Crystal record: Mn5Rh (P-62m)

The starting structure is a guess, made by putting other elements into a known structure and scaling its cell.

How was it computed?
Structure relaxed by PBEsol in our DFT code. Also run on that structure: the hybrid HSE06 (our DFT code) and the hybrid HISS (our DFT code). Relaxed separately: the machine-learned potential SevenNet-0.

Computing times, on virtual CPUs of a shared AMD EPYC server
Method | k-points | One run
PBEsol (our DFT code) | 10×10×10 | 28 s on 1 CPU
OFR2 (VASP) | 10×10×10 | not given
r2SCAN (GPAW) | 10×10×10 | not given
HISS (our DFT code) | 10×10×10 | 67 s on 8 CPUs
HSE06 (our DFT code) | 10×10×10 | 42 s on 8 CPUs
SevenNet-0 | n/a | under 1 s on 1 CPU
One run is the wall time to compute the 6-atom cell from scratch, at fixed geometry with those k-points, plus any analysis of its bands, orbitals and charges, which differs between methods.

The properties listed below are for a state with no moment on Mn. The formation energy's elemental references include antiferromagnetic fcc Mn. HSE06 tends to make a metal's bands too wide and its moments too large, so a GGA is often nearer to measurement. HISS tends to make a metal's bands too wide and its moments too large, so a GGA is often nearer to measurement. HISS is a doubly range-separated hybrid on PBE, with exact exchange only at middle range. The density of states is a broadened average over interpolated bands, and can be 20% or more from the value at the Fermi level itself.

Where are the atoms?
{"space_group": "P-62m (No. 189)", "abc_angstrom": [4.353, 4.353, 3.973], "angles": [90, 90, 120], "sites": [["Mn", "2c", 0.3333, 0.6667, 0], ["Mn", "3g", 0, 0.3443, 0.5], ["Rh", "1a", 0, 0, 0]]}

What does the calculation predict?
Property | Method and value
Formation energy (eV/atom) | PBEsol gives −0.054, SevenNet-0 gives −0.021
Volume per atom (Å³) | PBEsol gives 10.87, SevenNet-0 gives 11.69
Bulk modulus (GPa) | PBEsol gives 310, SevenNet-0 gives 309
Density of states at E_F (states/eV per atom) | PBEsol gives 1.24, HSE06 gives 0.84, HISS gives 0.62
Shear modulus (GPa) | PBEsol gives 151, SevenNet-0 gives 62
Debye temperature from elasticity (K) | PBEsol gives 594, SevenNet-0 gives 391
Highest phonon at Γ (cm⁻¹) | PBEsol gives 281, SevenNet-0 gives 297

It has no band gap in PBEsol, and the states at the Fermi level are mainly Mn d. It has none in HISS or HSE06 either.

What is known of its stability?
At 0 K, PBEsol finds no imaginary vibration at the zone centre.